Relaxed point defects in Sb2AsS2 (C2/m)

Each is one defect in a periodic cell, named by the atoms that it adds and removes. Nearby atoms may have rearranged, and its site needn't be the most stable one. Unless it was free, the lattice is the bulk crystal's, which may come from another functional.

One Sb vacancy (As10S20Sb19, charge +1), relaxed in r2SCAN+rVV10:
49
Lattice="10.892 0 -0.1349 5.446 -9.878 -0.0674 -5.3515 0 -11.3523" pbc="T T T"
S 9.545 -7.794 -10.738
S 4.089 -2.097 -10.685
S 4.085 -5.909 -10.605
S -1.405 -0.019 -10.628
S -1.378 -4.013 -10.496
Sb 7.09 -4.065 -10.39
Sb 1.67 -5.951 -10.343
Sb 7.119 -8.094 -10.198
Sb -3.854 -0.051 -10.223
Sb 1.671 -1.931 -10.127
S 1.89 -7.923 -8.517
S 7.274 -1.919 -8.54
S 2.185 -0.051 -8.521
S 7.325 -5.989 -8.436
S 1.894 -3.89 -8.371
Sb 4.27 -7.934 -7.765
Sb -1.221 -1.896 -7.727
Sb 9.692 -5.984 -7.62
Sb 4.254 -3.893 -7.514
As 9.439 -3.852 -6.03
As 3.947 -9.86 -5.919
As 3.974 -6.009 -5.915
As 12.413 -9.847 -5.784
As 6.953 -7.954 -5.687
As 7.025 -3.877 -5.684
As 1.558 -5.972 -5.63
As 1.519 -1.869 -5.637
As 9.341 -7.593 -5.413
As 3.922 -2.28 -5.309
Sb 1.044 -3.923 -3.954
Sb 12.227 -7.92 -3.901
Sb 6.544 -5.898 -3.945
Sb 6.639 -9.86 -3.806
Sb 6.774 -1.907 -3.847
S 9.069 -6.216 -3.544
S 3.612 -3.677 -3.482
S 3.726 -7.937 -3.054
S 9.164 -1.921 -3.127
S 3.622 -0.002 -3
Sb 14.84 -9.875 -1.443
Sb 9.394 -7.941 -1.288
S 6.995 -4.086 -1.154
Sb 3.923 -1.937 -1.235
S 12.413 -5.788 -1.132
Sb 9.372 -3.856 -1.15
S 12.441 -9.865 -0.992
Sb 3.918 -6.003 -1.046
S 6.977 -7.834 -0.95
S 1.521 -2.048 -0.863

One Sb vacancy (As10S20Sb19, charge -3), loosely relaxed in r2SCAN+rVV10:
49
Lattice="10.892 0 -0.1349 5.446 -9.878 -0.0674 -5.3515 0 -11.3523" pbc="T T T"
S 9.507 -7.954 -10.645
S 4.003 -5.978 -10.59
S 4.068 -1.926 -10.556
S -1.241 -0.003 -10.606
S -1.46 -3.945 -10.486
Sb 7.068 -7.923 -10.391
Sb 1.586 -6.187 -10.312
Sb 7.013 -3.701 -10.336
Sb 1.633 -1.989 -10.305
S 7.282 -9.862 -8.498
S 1.762 -7.935 -8.484
S 7.277 -5.949 -8.527
S 1.832 -3.926 -8.455
S 7.181 -1.949 -8.524
Sb 9.695 -9.868 -7.815
Sb 4.108 -7.89 -7.824
Sb 9.644 -5.934 -7.816
Sb -1.332 -1.968 -7.76
Sb 4.199 -3.953 -7.716
As 3.957 -9.871 -5.988
As 9.433 -7.901 -5.96
As 9.43 -3.922 -6.029
As 3.951 -5.946 -5.913
As 3.981 -1.961 -5.899
As 7.014 -3.952 -5.673
As 7.026 -7.899 -5.616
As 1.549 -5.948 -5.592
As 1.571 -1.967 -5.585
As 7.014 -0.007 -5.637
Sb 12.234 -7.913 -3.868
Sb 6.806 -5.906 -3.795
Sb 1.321 -3.962 -3.771
Sb 6.8 -1.995 -3.812
Sb 1.334 -0.009 -3.729
S 3.746 -7.921 -3.053
S 9.195 -5.858 -3.145
S 3.702 -4.02 -3.104
S 9.197 -1.985 -3.123
S 3.71 -0.032 -3.004
Sb 9.364 -4.009 -1.354
Sb 3.884 -5.88 -1.297
Sb 9.359 -8.06 -1.073
S 12.394 -5.976 -1.089
Sb 9.495 -0.003 -1.106
S 12.5 -9.875 -0.997
S 6.934 -7.896 -0.975
S 6.973 -3.912 -0.989
Sb 3.908 -1.861 -1.009
S 1.505 -1.953 -0.853

One As vacancy (As9S20Sb20, charge +1), loosely relaxed in r2SCAN+rVV10:
49
Lattice="10.892 0 -0.1349 5.446 -9.878 -0.0674 -5.3515 0 -11.3523" pbc="T T T"
S 9.436 -7.84 -10.751
S 3.999 -9.853 -10.578
S 3.997 -5.984 -10.593
S -1.479 -4.084 -10.633
S 4.021 -2.024 -10.575
Sb 7.042 -7.984 -10.35
Sb 1.591 -2.058 -10.363
Sb 1.572 -9.838 -10.321
Sb 1.577 -5.933 -10.232
Sb 7.039 -3.868 -10.218
S 7.245 -9.833 -8.548
S 7.266 -5.956 -8.499
S 7.34 -2.03 -8.504
S 1.728 -7.914 -8.381
S 1.845 -3.986 -8.424
Sb 9.637 -9.87 -7.861
Sb 9.665 -6.022 -7.815
Sb 4.231 -4.025 -7.671
Sb -1.09 -2.065 -7.643
Sb 4.063 -8.072 -7.505
As 9.423 -7.965 -5.962
As 9.502 -4.052 -6.006
As 4.011 -1.947 -5.953
As 3.938 -5.98 -5.788
As 6.997 -7.838 -5.69
As 7.109 -3.818 -5.708
As 1.588 -1.894 -5.658
As -1.606 -0.288 -5.726
As 1.534 -5.897 -5.421
Sb 7.226 -1.459 -4.361
Sb 6.704 -9.83 -3.882
Sb 6.754 -5.817 -3.885
Sb 1.298 -3.793 -3.772
Sb 12.198 -7.594 -3.424
S 9.116 -9.87 -3.119
S 3.712 -8.021 -3.094
S 9.135 -5.963 -3.084
S 3.731 -3.834 -3.111
S 9.26 -2.014 -3.049
S 12.386 -6.018 -1.409
Sb 3.969 -5.846 -1.284
Sb 3.904 -1.905 -1.268
Sb 9.331 -7.939 -1.198
Sb 9.385 -4.023 -1.203
Sb 9.41 -0.019 -1.236
S 6.906 -7.924 -0.915
S 6.946 -3.942 -0.941
S 6.975 -0.053 -0.943
S 1.499 -1.961 -0.843

One As vacancy (As9S20Sb20, charge -1), loosely relaxed in r2SCAN+rVV10:
49
Lattice="10.892 0 -0.1349 5.446 -9.878 -0.0674 -5.3515 0 -11.3523" pbc="T T T"
S 4.093 -9.85 -10.671
S 9.506 -7.865 -10.645
S 4.08 -5.858 -10.633
S 4.046 -2.032 -10.613
S -1.347 -3.994 -10.507
Sb 1.68 -9.854 -10.295
Sb 7.095 -7.772 -10.313
Sb 1.67 -6.018 -10.299
Sb 7.135 -3.827 -10.296
Sb 1.626 -2.044 -10.291
S 7.324 -9.874 -8.524
S 7.366 -5.877 -8.464
S 1.883 -3.966 -8.457
S 7.438 -1.904 -8.485
S 1.954 -7.916 -8.438
Sb 4.407 -7.917 -7.673
Sb 9.782 -5.942 -7.667
Sb 4.261 -3.975 -7.67
Sb 4.23 -0.02 -7.731
Sb -1.015 -1.98 -7.599
As 9.407 -7.974 -5.918
As 3.939 -5.975 -5.85
As 9.425 -3.932 -5.899
As 3.947 -1.97 -5.878
As -1.574 -0.005 -5.872
As 6.975 -7.806 -5.81
As 1.535 -2.124 -5.722
As 6.997 -3.752 -5.602
As 1.526 -6.154 -5.499
Sb 0.676 -0.02 -4.272
Sb 6.677 -5.871 -3.901
Sb 1.242 -4.046 -3.791
Sb 12.126 -8.263 -3.736
Sb 6.722 -1.717 -3.672
S 9.079 -5.957 -3.17
S 3.65 -3.941 -3.068
S 9.108 -1.893 -3.084
S 3.622 -7.957 -3.033
S 3.593 -0.008 -3.044
Sb 9.386 -7.975 -1.452
Sb 14.877 -9.829 -1.357
Sb 3.913 -1.851 -1.323
Sb 9.373 -3.995 -1.207
Sb 3.926 -5.814 -1.122
S 12.446 -9.848 -1.036
S 12.413 -5.883 -0.974
S 6.935 -3.945 -0.977
S 6.962 -7.902 -0.943
S 1.504 -1.978 -0.844

One As vacancy (As9S20Sb20, charge -3), relaxed in r2SCAN+rVV10:
49
Lattice="10.892 0 -0.1349 5.446 -9.878 -0.0674 -5.3515 0 -11.3523" pbc="T T T"
S 9.491 -7.911 -10.644
S 4.026 -5.983 -10.615
S -1.435 -3.898 -10.618
S 4.03 -1.964 -10.579
S -1.397 0.001 -10.6
Sb 7.045 -3.891 -10.375
Sb 7.026 -7.86 -10.309
Sb 1.594 -5.98 -10.314
Sb 1.577 -2.018 -10.261
Sb -3.815 -0.045 -10.283
S 7.358 -1.997 -8.591
S 7.332 -9.867 -8.466
S 1.8 -7.89 -8.48
S 7.333 -5.878 -8.505
S 1.878 -3.988 -8.443
Sb 9.743 -5.909 -7.791
Sb 4.284 -4.006 -7.699
Sb 4.269 -0.017 -7.725
Sb 4.122 -8.092 -7.557
Sb -1.184 -1.808 -7.435
As 9.441 -7.914 -5.969
As 9.449 -3.93 -5.988
As 13.626 -9.87 -5.897
As 3.947 -5.979 -5.898
As 3.986 -1.997 -5.898
As 7.003 -7.88 -5.658
As 7.038 -3.892 -5.659
As 1.538 -5.936 -5.574
As 1.545 -1.958 -5.593
Sb 12.174 -8.069 -4.139
Sb 6.85 -1.789 -3.991
Sb 6.708 -5.868 -3.857
Sb 6.738 -9.861 -3.832
Sb 1.243 -3.959 -3.768
S 9.111 -5.891 -3.113
S 3.656 -3.997 -3.057
S 9.188 -1.976 -3.09
S 3.671 -0.013 -3.096
S 3.636 -7.893 -2.978
Sb 14.799 -9.842 -1.293
Sb 9.415 -7.863 -1.298
Sb 3.973 -2.026 -1.253
Sb 3.943 -5.995 -1.189
Sb 9.392 -3.887 -1.242
S 6.967 -7.916 -0.982
S 12.423 -5.99 -0.955
S 6.962 -3.884 -0.95
S 1.503 -1.958 -0.921
S 6.936 -0.002 -0.889

One interstitial Sb atom (As10S20Sb21, charge +1), relaxed in r2SCAN+rVV10:
51
Lattice="10.892 0 -0.1349 5.446 -9.878 -0.0674 -5.3515 0 -11.3523" pbc="T T T"
S 9.881 -7.978 -10.956
Sb 6.399 -7.889 -11.05
S 3.965 -5.931 -10.715
S 4 -1.983 -10.658
S 3.974 -9.871 -10.642
S -1.413 -4.032 -10.541
Sb 1.546 -5.974 -10.403
Sb -3.895 -0.021 -10.341
Sb 1.581 -2.049 -10.24
Sb 7.091 -3.945 -10.139
Sb 8.345 -8.112 -9.022
S 1.807 -7.848 -8.532
S 1.839 -3.976 -8.476
S 7.308 -1.975 -8.495
S 1.626 -0.346 -8.415
S 7.374 -5.659 -8.172
Sb 4.201 -7.834 -7.883
Sb 4.233 -3.908 -7.776
Sb -1.167 -1.994 -7.667
Sb 9.877 -5.805 -7.442
Sb 10.335 -9.843 -7.247
As 4.001 -9.808 -6.048
As 4 -5.912 -5.992
As 9.454 -3.759 -5.768
As 4.033 -2.097 -5.778
As 7.122 -7.939 -5.7
As 7.026 -3.931 -5.662
As 9.55 -7.808 -5.618
As 1.601 -5.907 -5.569
As 1.601 -1.984 -5.631
As 7.087 -0.014 -5.504
Sb 6.716 -5.932 -3.892
Sb 12.215 -7.838 -3.84
Sb 1.266 -3.916 -3.788
Sb 1.282 -0.021 -3.828
Sb 6.679 -2.082 -3.739
S 9.122 -5.935 -3.19
S 9.095 -1.959 -3.169
S 3.749 -7.917 -3.112
S 3.659 -0.093 -3.073
S 3.668 -3.962 -3.03
Sb 9.248 -7.911 -1.419
Sb 9.485 -0.01 -1.355
Sb 4.031 -5.928 -1.258
Sb 9.34 -3.913 -1.311
S 6.926 -3.979 -1.177
S 12.466 -9.806 -1.084
S 12.461 -5.981 -1.109
Sb 3.913 -2.021 -1.146
S 6.841 -7.944 -0.969
S 1.492 -2.025 -0.838

One interstitial Sb atom (As10S20Sb21, charge +3), relaxed in r2SCAN+rVV10:
51
Lattice="10.892 0 -0.1349 5.446 -9.878 -0.0674 -5.3515 0 -11.3523" pbc="T T T"
Sb 1.196 -1.996 -10.877
S 3.74 -2.008 -10.773
S 9.408 -7.985 -10.663
S 3.894 -9.871 -10.585
S 3.92 -5.875 -10.627
S -1.565 -3.96 -10.499
Sb 6.994 -7.941 -10.388
Sb 1.512 -5.982 -10.367
Sb 6.911 -4.036 -10.395
Sb -3.969 -0.034 -10.293
S 1.427 -3.815 -8.764
S 1.453 -0.19 -8.697
S 7.139 -1.96 -8.556
S 1.783 -7.828 -8.468
S 7.246 -5.976 -8.508
Sb 3.091 -2.02 -8.294
Sb 4.203 -7.795 -7.853
Sb 9.683 -5.945 -7.922
Sb -1.319 -1.927 -7.929
Sb 10.497 -9.837 -7.089
Sb 5.1 -3.972 -7.015
As 9.528 -3.891 -6.178
As 4.063 -9.853 -6.114
As 9.556 -7.675 -5.819
As 7.148 -7.946 -5.721
As 4.104 -6.092 -5.742
As 1.676 -5.844 -5.686
As 1.878 -1.968 -5.56
As 12.666 -9.838 -5.481
As 7.241 -3.973 -5.377
As 4.317 -1.947 -5.277
Sb 6.771 -9.854 -3.884
Sb 12.18 -7.713 -3.908
Sb 6.749 -6.109 -3.758
Sb 1.272 -3.941 -3.843
Sb 6.839 -1.98 -3.586
S 9.268 -1.967 -3.152
S 9.123 -9.873 -3.066
S 9.167 -5.977 -3.117
S 3.715 -7.85 -3.042
S 3.636 -3.992 -2.972
Sb 14.825 -9.785 -1.402
Sb 9.366 -4.034 -1.364
S 12.365 -9.777 -1.229
Sb 9.342 -7.906 -1.206
S 6.904 -3.998 -1.249
Sb 3.766 -1.995 -1.219
S 6.908 -7.898 -1.054
Sb 3.889 -5.928 -1.1
S 12.339 -5.954 -0.997
S 1.356 -1.975 -0.87

One interstitial Sb atom (As10S20Sb21, charge +5), loosely relaxed in r2SCAN+rVV10:
51
Lattice="10.892 0 -0.1349 5.446 -9.878 -0.0674 -5.3515 0 -11.3523" pbc="T T T"
S 9.544 -7.936 -10.54
S 4.094 -5.84 -10.526
S -1.346 -4.033 -10.53
S 4.1 -1.949 -10.461
S -1.29 -0.036 -10.458
Sb -3.724 -0.032 -10.418
Sb 7.089 -7.893 -10.33
Sb 7.089 -4.042 -10.346
Sb 1.645 -5.792 -10.182
Sb 1.632 -1.899 -10.221
S 7.352 -2.104 -8.615
S 7.252 -9.851 -8.452
S 1.884 -7.777 -8.532
S 7.361 -5.907 -8.525
S 1.918 -3.943 -8.377
Sb 4.261 -7.729 -7.892
Sb -1.17 -2.214 -7.791
Sb 9.764 -5.917 -7.746
Sb 4.241 -0.035 -7.733
Sb 4.338 -3.98 -7.645
As -1.885 -0.027 -6.399
As 9.483 -7.905 -5.992
As 4.063 -5.949 -5.852
As 9.487 -3.964 -5.914
As 4.022 -1.969 -5.869
As 6.729 -0.056 -5.817
As 1.647 -5.825 -5.687
As 7.085 -4.062 -5.668
As 7.146 -7.93 -5.436
As 1.684 -1.926 -5.36
Sb 4.652 -9.821 -4.153
Sb 12.01 -7.852 -4.189
Sb 6.672 -2.027 -3.979
Sb 6.921 -5.88 -3.673
Sb 1.458 -3.991 -3.669
Sb 7.499 -9.844 -3.567
S 9.086 -1.898 -3.181
S 3.486 -8.023 -3.045
S 9.331 -5.951 -3.011
S 3.871 -3.944 -2.986
S 9.863 -9.855 -2.948
S 7.158 -8.035 -1.091
Sb 9.612 -7.894 -1.146
S 12.527 -5.987 -1.083
Sb 4.051 -5.781 -1.109
Sb 9.489 -4.084 -1.107
Sb 4.165 -1.99 -1.065
S 7.093 -3.873 -0.995
S 1.695 -1.905 -0.966
Sb 14.913 -9.866 -0.882
S 7.051 -0.013 -0.799

One interstitial Sb atom (As10S20Sb21, charge -1), loosely relaxed in r2SCAN+rVV10:
51
Lattice="10.892 0 -0.1349 5.446 -9.878 -0.0674 -5.3515 0 -11.3523" pbc="T T T"
S 9.448 -7.944 -10.703
S 3.998 -1.954 -10.62
Sb 7.001 -7.859 -10.45
S 4.01 -9.841 -10.439
S 3.899 -5.866 -10.437
Sb 1.48 -5.922 -10.264
S -1.514 -4.053 -10.305
Sb 1.572 -1.975 -10.284
Sb 1.584 -9.855 -10.182
Sb 6.956 -3.922 -10.226
S 7.259 -9.862 -8.539
S 7.181 -6.027 -8.499
S 1.805 -3.838 -8.464
S 1.773 -7.883 -8.382
S 7.272 -1.963 -8.408
Sb 4.227 -7.799 -7.854
Sb 9.622 -5.91 -7.93
Sb 9.648 -9.853 -7.848
Sb 4.198 -3.942 -7.804
Sb -1.167 -2.034 -7.719
As 4.032 -9.838 -6.111
As 9.419 -7.846 -6.058
As 3.949 -5.886 -5.956
As 9.43 -4.005 -6.032
As 3.958 -1.986 -5.977
As 6.989 -7.81 -5.776
As 7.027 -3.963 -5.667
As 1.532 -2.047 -5.698
As 12.61 -9.872 -5.622
As 1.55 -5.936 -5.562
S 10.236 -9.861 -4.284
Sb 6.181 -9.87 -4.23
Sb 12.307 -7.917 -3.797
Sb 6.789 -5.943 -3.845
Sb 1.318 -3.936 -3.777
Sb 6.845 -1.997 -3.761
S 9.281 -2.09 -3.062
S 3.891 -7.813 -2.996
S 9.17 -5.97 -3.038
S 3.721 -3.934 -2.98
Sb 3.1 -0.036 -2.621
Sb 3.967 -5.986 -1.168
Sb 9.381 -3.974 -1.233
Sb 9.431 -0.032 -1.229
S 12.442 -9.849 -1.133
Sb 9.459 -7.814 -1.046
S 12.426 -5.925 -1.006
S 6.941 -3.957 -0.953
Sb 3.988 -2.2 -1.005
S 6.973 -7.833 -0.78
S 1.528 -2.065 -0.68

One interstitial Sb atom (As10S20Sb21, charge -3), loosely relaxed in r2SCAN+rVV10:
51
Lattice="10.892 0 -0.1349 5.446 -9.878 -0.0674 -5.3515 0 -11.3523" pbc="T T T"
Sb 1.349 -1.884 -11.053
S 3.991 -9.875 -10.719
S 9.496 -7.846 -10.717
S 3.972 -5.945 -10.728
S 3.826 -2.032 -10.714
S -1.417 -3.964 -10.522
Sb 7.049 -3.9 -10.374
Sb 1.569 -6.263 -10.283
Sb -3.86 -0.074 -10.128
Sb 7.149 -7.835 -10.04
S 1.916 -8.033 -8.529
S 7.364 -1.931 -8.498
S 7.308 -5.859 -8.415
Sb 2.413 -2.539 -8.349
S 7.519 -9.505 -8.213
S 1.617 -4.786 -8.199
Sb 9.826 -5.954 -7.615
Sb 10.056 -9.693 -7.432
Sb 4.7 -7.79 -7.376
Sb -0.908 -1.91 -7.408
Sb 4.895 -3.733 -7.345
As 9.555 -3.941 -5.855
As 4.081 -9.815 -5.725
As 12.465 -9.822 -5.734
As 6.94 -7.88 -5.653
As 4.065 -5.799 -5.723
As 1.484 -2.029 -5.665
As 9.561 -7.756 -5.64
As 7.093 -3.962 -5.612
As 4.24 -1.82 -5.566
As 1.522 -6.016 -5.536
Sb 6.55 -1.942 -3.975
Sb 11.963 -7.924 -3.906
Sb 6.282 -5.982 -3.9
Sb 1.035 -0.032 -3.894
Sb 1.135 -3.969 -3.814
S 9.211 -1.939 -3.178
S 3.706 -7.889 -3.055
S 8.962 -5.88 -3.135
S 3.58 -3.917 -3.092
S 3.589 -0.022 -3.127
Sb 14.878 -9.827 -1.568
Sb 9.327 -7.81 -1.353
Sb 9.366 -3.95 -1.445
Sb 3.824 -1.847 -1.358
S 12.404 -9.767 -1.296
S 6.908 -7.997 -1.094
Sb 3.886 -5.856 -1.097
S 6.892 -3.918 -1.123
S 12.359 -5.864 -0.957
S 1.439 -2.049 -0.901

One interstitial Sb atom (As10S20Sb21, charge +2, atomic moments summing to 0.6 μB), relaxed in r2SCAN+rVV10:
51
Lattice="10.892 0 -0.1349 5.446 -9.878 -0.0674 -5.3515 0 -11.3523" pbc="T T T"
Sb 6.399 -7.9 -11.125
S 9.787 -7.979 -10.937
S 3.97 -5.922 -10.709
S 3.996 -1.975 -10.667
S 3.982 -9.87 -10.637
S -1.415 -4.029 -10.565
Sb 1.551 -5.966 -10.372
Sb 1.58 -2.079 -10.254
Sb -3.893 -0.022 -10.311
Sb 7.088 -3.938 -10.171
Sb 8.335 -8.133 -8.929
S 1.82 -7.847 -8.514
S 1.849 -3.97 -8.461
S 7.308 -1.989 -8.496
S 1.582 -0.335 -8.438
S 7.381 -5.659 -8.21
Sb 4.214 -7.838 -7.863
Sb 4.251 -3.915 -7.767
Sb -1.171 -2 -7.671
Sb 9.897 -5.786 -7.455
Sb 10.386 -9.873 -7.237
As 4.009 -9.822 -6.038
As 4.005 -5.914 -5.976
As 9.464 -3.763 -5.761
As 4.052 -2.101 -5.768
As 7.121 -7.924 -5.697
As 9.548 -7.815 -5.647
As 1.6 -5.897 -5.58
As 7.04 -3.953 -5.641
As 1.62 -1.958 -5.641
As 7.103 -0.018 -5.485
Sb 12.199 -7.821 -3.853
Sb 6.732 -5.944 -3.871
Sb 1.264 -3.903 -3.804
Sb 1.283 -0.003 -3.827
Sb 6.685 -2.099 -3.731
S 9.143 -5.956 -3.172
S 9.102 -1.97 -3.171
S 3.731 -7.916 -3.123
S 3.664 -0.055 -3.063
S 3.668 -3.955 -3.04
Sb 9.226 -7.909 -1.422
Sb 9.462 -0.01 -1.371
Sb 4.016 -5.916 -1.284
Sb 9.352 -3.902 -1.287
S 6.935 -3.989 -1.16
S 12.433 -9.843 -1.132
S 12.439 -5.96 -1.148
Sb 3.918 -2.022 -1.138
S 6.828 -7.942 -0.952
S 1.496 -2.002 -0.841

One interstitial Sb atom (As10S20Sb21, charge +4, atomic moments summing to 0.6 μB), loosely relaxed in r2SCAN+rVV10:
51
Lattice="10.892 0 -0.1349 5.446 -9.878 -0.0674 -5.3515 0 -11.3523" pbc="T T T"
S 9.553 -7.942 -10.545
S 4.104 -5.835 -10.541
S -1.342 -4.037 -10.526
S 4.105 -1.949 -10.476
S -1.284 -0.036 -10.467
Sb -3.719 -0.023 -10.406
Sb 7.096 -7.9 -10.321
Sb 7.091 -4.037 -10.345
Sb 1.654 -5.804 -10.213
Sb 1.643 -1.904 -10.216
S 7.358 -2.11 -8.607
S 7.278 -9.854 -8.451
S 1.899 -7.769 -8.536
S 7.374 -5.909 -8.522
S 1.926 -3.943 -8.387
Sb 4.273 -7.72 -7.871
Sb 9.778 -5.916 -7.753
Sb -1.163 -2.201 -7.771
Sb 4.349 -3.966 -7.658
Sb 4.275 -0.019 -7.726
As -1.91 -0.019 -6.401
As 9.487 -7.899 -5.981
As 4.057 -5.939 -5.853
As 9.476 -3.971 -5.909
As 4.035 -1.975 -5.874
As 6.71 -0.046 -5.789
As 1.636 -5.82 -5.682
As 7.068 -4.074 -5.667
As 7.134 -7.946 -5.455
As 1.673 -1.926 -5.404
Sb 4.654 -9.836 -4.176
Sb 12.005 -7.84 -4.147
Sb 6.646 -2.044 -3.967
Sb 6.886 -5.915 -3.688
Sb 1.429 -3.98 -3.688
Sb 7.476 -9.877 -3.569
S 9.071 -1.896 -3.185
S 3.511 -8.017 -3.064
S 9.302 -5.954 -3.018
S 3.843 -3.945 -2.985
S 9.855 -9.859 -2.948
Sb 9.614 -7.896 -1.154
S 12.537 -5.997 -1.064
Sb 4.053 -5.78 -1.114
Sb 9.493 -4.086 -1.124
Sb 4.166 -1.988 -1.07
S 7.166 -7.991 -1.023
S 7.098 -3.858 -0.995
Sb 14.92 -9.867 -0.894
S 1.703 -1.917 -0.929
S 7.058 -0.007 -0.806

One interstitial As atom (As11S20Sb20, charge +1), loosely relaxed in r2SCAN+rVV10:
51
Lattice="10.892 0 -0.1349 5.446 -9.878 -0.0674 -5.3515 0 -11.3523" pbc="T T T"
Sb 0.945 -1.979 -10.911
S 4.432 -2.112 -10.807
S 9.49 -7.924 -10.664
S 4.073 -5.953 -10.67
S 3.996 -9.867 -10.629
S -1.431 -3.982 -10.544
Sb 7.036 -3.951 -10.395
Sb 1.672 -6.019 -10.198
Sb -3.866 -0.036 -10.234
Sb 7.097 -7.845 -10.108
As 2.903 -2.079 -9.174
S 7.295 -1.957 -8.522
S 1.876 -7.892 -8.41
S 7.354 -5.895 -8.443
S 2.067 -4.164 -8.354
S 7.318 -9.577 -8.234
Sb 4.279 -7.89 -7.688
Sb 9.764 -5.924 -7.736
Sb -1.199 -1.953 -7.709
Sb 9.76 -9.778 -7.551
Sb 4.575 -4.002 -7.358
As 9.431 -3.908 -5.994
As -1.458 -0.011 -5.852
As 9.455 -7.779 -5.797
As 12.464 -9.868 -5.72
As 4.018 -6.043 -5.723
As 4.015 -1.925 -5.697
As 7.024 -7.853 -5.646
As 1.594 -5.936 -5.568
As 7.024 -3.95 -5.588
As 1.589 -1.987 -5.626
Sb 6.678 -9.865 -3.894
Sb 12.138 -7.907 -3.889
Sb 6.661 -5.949 -3.785
Sb 1.25 -3.942 -3.796
Sb 6.73 -1.941 -3.818
S 9.155 -1.961 -3.164
S 9.067 -5.938 -3.121
S 3.643 -3.962 -3.064
S 3.636 -0.022 -3.096
S 3.65 -7.947 -3.001
Sb 14.892 -9.85 -1.382
Sb 9.482 -3.949 -1.383
Sb 3.792 -1.949 -1.368
Sb 9.363 -7.859 -1.242
Sb 3.909 -5.922 -1.109
S 6.943 -7.89 -0.976
S 12.386 -5.92 -0.983
S 7.026 -3.879 -0.977
S 7 -0.05 -0.952
S 1.416 -1.983 -0.846

One interstitial As atom (As11S20Sb20, charge +3), loosely relaxed in r2SCAN+rVV10:
51
Lattice="10.892 0 -0.1349 5.446 -9.878 -0.0674 -5.3515 0 -11.3523" pbc="T T T"
S 9.36 -7.867 -10.694
Sb 1.575 -5.93 -10.684
S 3.993 -5.948 -10.695
S -1.531 -4.006 -10.562
S 3.967 -9.81 -10.547
S 3.972 -2.073 -10.539
Sb 6.922 -7.897 -10.399
Sb 6.919 -4.017 -10.43
Sb 1.577 -1.819 -10.394
Sb -3.869 -0.213 -10.288
S 7.263 -9.827 -8.562
S 6.822 -5.963 -8.601
S 7.281 -2.022 -8.549
S 1.961 -7.69 -8.259
S 2.035 -4.12 -8.273
Sb 9.275 -5.92 -8.037
Sb 9.693 -9.867 -7.882
Sb -1.188 -1.963 -7.725
Sb 4.418 -7.943 -7.557
Sb 4.512 -3.905 -7.535
As 1.072 -5.869 -7.287
As 9.459 -7.849 -6.11
As 9.449 -3.996 -6.106
As 4.028 -1.855 -5.863
As 4.375 -5.932 -5.76
As -1.444 -0.096 -5.777
As 7.074 -7.891 -5.678
As 7.064 -3.964 -5.669
As 1.608 -1.929 -5.677
As 7.022 -0.042 -5.722
As 2.068 -5.913 -5.122
Sb 6.728 -9.867 -3.889
Sb 12.149 -8.08 -3.867
Sb 6.732 -1.996 -3.88
Sb 6.786 -5.938 -3.829
Sb 1.274 -3.749 -3.743
S 9.214 -5.938 -3.134
S 9.142 -1.997 -3.139
S 3.633 -8.038 -2.973
S 3.652 -3.821 -2.982
S 3.663 -0.012 -3.023
Sb 9.402 -7.889 -1.272
Sb 9.405 -3.982 -1.314
Sb 9.379 -0.06 -1.297
Sb 3.939 -1.92 -1.223
Sb 3.864 -5.917 -1.095
S 12.323 -5.901 -1.06
S 6.945 -7.849 -1.038
S 6.95 -3.967 -1.034
S 6.926 -0.107 -0.964
S 1.482 -1.892 -0.876

One interstitial As atom (As11S20Sb20, charge -1), loosely relaxed in r2SCAN+rVV10:
51
Lattice="10.892 0 -0.1349 5.446 -9.878 -0.0674 -5.3515 0 -11.3523" pbc="T T T"
S 9.442 -7.93 -10.705
S 4.01 -1.961 -10.634
S 3.999 -9.853 -10.471
S 3.924 -5.915 -10.523
Sb 7.006 -7.881 -10.423
S -1.485 -4.002 -10.368
Sb 1.506 -5.922 -10.288
Sb 1.592 -1.979 -10.293
Sb 1.574 -9.849 -10.19
Sb 6.975 -3.932 -10.241
S 7.286 -9.868 -8.538
S 7.199 -6.033 -8.496
S 1.84 -3.874 -8.486
S 1.801 -7.87 -8.392
S 7.28 -1.962 -8.414
Sb 9.64 -5.911 -7.919
Sb 9.683 -9.857 -7.834
Sb 4.236 -7.847 -7.784
Sb 4.227 -3.948 -7.805
Sb -1.174 -1.995 -7.67
As 4.037 -9.846 -5.979
As 9.458 -7.852 -6.036
As 9.44 -4.002 -6.024
As 4.01 -1.989 -5.962
As 3.976 -5.881 -5.946
As 7.024 -7.852 -5.736
As 7.03 -3.957 -5.674
As 1.578 -2.012 -5.67
As 12.571 -9.87 -5.609
As 1.571 -5.924 -5.577
S 4.679 -0.045 -4.117
Sb 0.905 0 -4.013
Sb 6.766 -5.939 -3.857
Sb 12.273 -7.888 -3.807
Sb 1.304 -3.93 -3.791
Sb 6.82 -2.006 -3.75
S 9.147 -5.976 -3.059
S 9.263 -2.061 -3.085
S 3.833 -7.826 -3.022
S 3.7 -3.914 -2.985
As 3.163 -0.027 -2.595
Sb 9.372 -3.979 -1.253
Sb 9.42 -0.027 -1.254
Sb 3.929 -5.958 -1.179
S 12.431 -9.868 -1.136
Sb 9.384 -7.871 -1.124
S 12.394 -5.915 -0.99
S 6.932 -3.947 -0.958
Sb 3.901 -2.099 -1.042
S 6.931 -7.865 -0.817
S 1.467 -2.046 -0.688
